Relaxed structures: R3m NiS(11-20) on Fm-3m YH2(111)

6 cells of NiS(11-20) on 9 of YH2(111), with [0001] along [1-21]; the film is strained by +2.0% and +0.7% in the plane and −0.8% along its normal. The learned potential PET-MAD placed the film on the substrate, for up to three pairs of terminations. DFT then relaxed up to 6 Å on each side of the interface, with the rest of the substrate held and the rest of the film rigid, and the same atoms of each slab alone.

The strained slab of R3m NiS(11-20) alone (54 Ni and 54 S atoms), relaxed in r2SCAN+rVV10:
108
Lattice="0 6.3584 0 -16.5196 -3.1792 0 0 0 25.92" pbc="T T F"
S -3.69 2.305 6.542
S -14.529 -2.604 6.555
S -8.718 -1.043 6.74
S -8.709 2.137 6.735
S -14.243 0.573 6.846
S -3.358 5.502 6.805
Ni -4.98 0.61 7.337
Ni -4.997 3.952 7.313
Ni -15.823 -0.96 7.389
Ni -15.841 2.135 7.417
Ni -10.06 3.68 7.646
Ni -10.077 0.498 7.686
Ni -2.629 0.94 7.907
Ni -2.66 3.708 7.908
Ni -7.556 3.76 7.947
Ni -13.518 -1.238 7.962
Ni -7.56 0.621 7.953
Ni -13.525 2.361 7.962
S -11.407 -1.123 8.242
S -0.498 0.613 8.226
S -11.413 2.097 8.227
S -0.53 3.764 8.259
S -6.066 2.267 8.411
S -6.125 -0.911 8.472
S -14.371 -1.054 9.948
S -8.86 0.299 9.873
S -14.379 2.162 9.947
S -8.834 3.467 9.893
S -3.372 4.075 9.948
S -3.363 0.936 9.95
Ni -16.027 -2.552 10.282
Ni -10.47 -1.304 10.28
Ni -4.986 -0.588 10.324
Ni -16.026 0.63 10.277
Ni -10.474 1.889 10.273
Ni -4.997 2.589 10.328
S -11.631 0.282 11.424
S -11.628 3.456 11.443
Ni -13.839 -2.627 11.506
Ni -8.322 -1.496 11.544
Ni -13.839 0.549 11.478
Ni -8.327 1.682 11.533
S -0.617 2.271 11.485
Ni -2.818 2.586 11.502
S -0.619 5.448 11.478
Ni -2.813 5.753 11.471
S -6.136 1.165 11.571
S -6.131 4.346 11.575
Ni -16.012 -2.594 12.761
Ni -10.506 -1.534 12.761
Ni -4.999 -0.474 12.761
Ni -16.012 0.585 12.761
Ni -10.506 1.645 12.761
Ni -4.999 2.705 12.761
S -14.375 -0.934 13.096
S -8.869 0.126 13.096
S -3.362 1.185 13.096
S -14.375 2.245 13.096
S -8.869 3.305 13.096
S -3.362 4.364 13.096
S -11.625 -1.995 14.64
S -6.118 -0.935 14.64
S -0.612 0.125 14.64
S -11.625 1.184 14.64
S -6.118 2.244 14.64
S -0.612 3.304 14.64
Ni -13.236 -0.448 14.974
Ni -7.73 0.611 14.974
Ni -2.223 1.671 14.974
Ni -13.236 2.731 14.974
Ni -7.73 3.791 14.974
Ni -2.223 4.85 14.974
S -14.384 -1.896 16.184
S -8.877 -0.837 16.184
Ni -11.092 -0.58 16.221
S -3.371 0.223 16.184
Ni -5.585 0.48 16.221
S -14.384 1.283 16.184
Ni -0.079 1.54 16.221
S -8.877 2.343 16.184
Ni -11.092 2.599 16.221
S -3.371 3.402 16.184
Ni -5.585 3.659 16.221
Ni -0.079 4.719 16.221
Ni -13.396 -0.322 17.444
Ni -7.89 0.738 17.444
Ni -2.383 1.797 17.444
Ni -13.396 2.857 17.444
Ni -7.89 3.917 17.444
Ni -2.383 4.977 17.444
S -11.546 0.844 17.895
S -6.039 1.903 17.895
S -0.532 2.963 17.895
S -11.546 4.023 17.895
S -6.039 5.082 17.895
S -0.532 6.142 17.895
Ni -15.732 -1.822 18.748
Ni -10.226 -0.762 18.748
Ni -4.719 0.298 18.748
Ni -15.732 1.358 18.748
Ni -10.226 2.417 18.748
Ni -4.719 3.477 18.748
S -14.428 -0.251 19.393
S -8.921 0.808 19.393
S -3.414 1.868 19.393
S -14.428 2.928 19.393
S -8.921 3.988 19.393
S -3.414 5.048 19.393
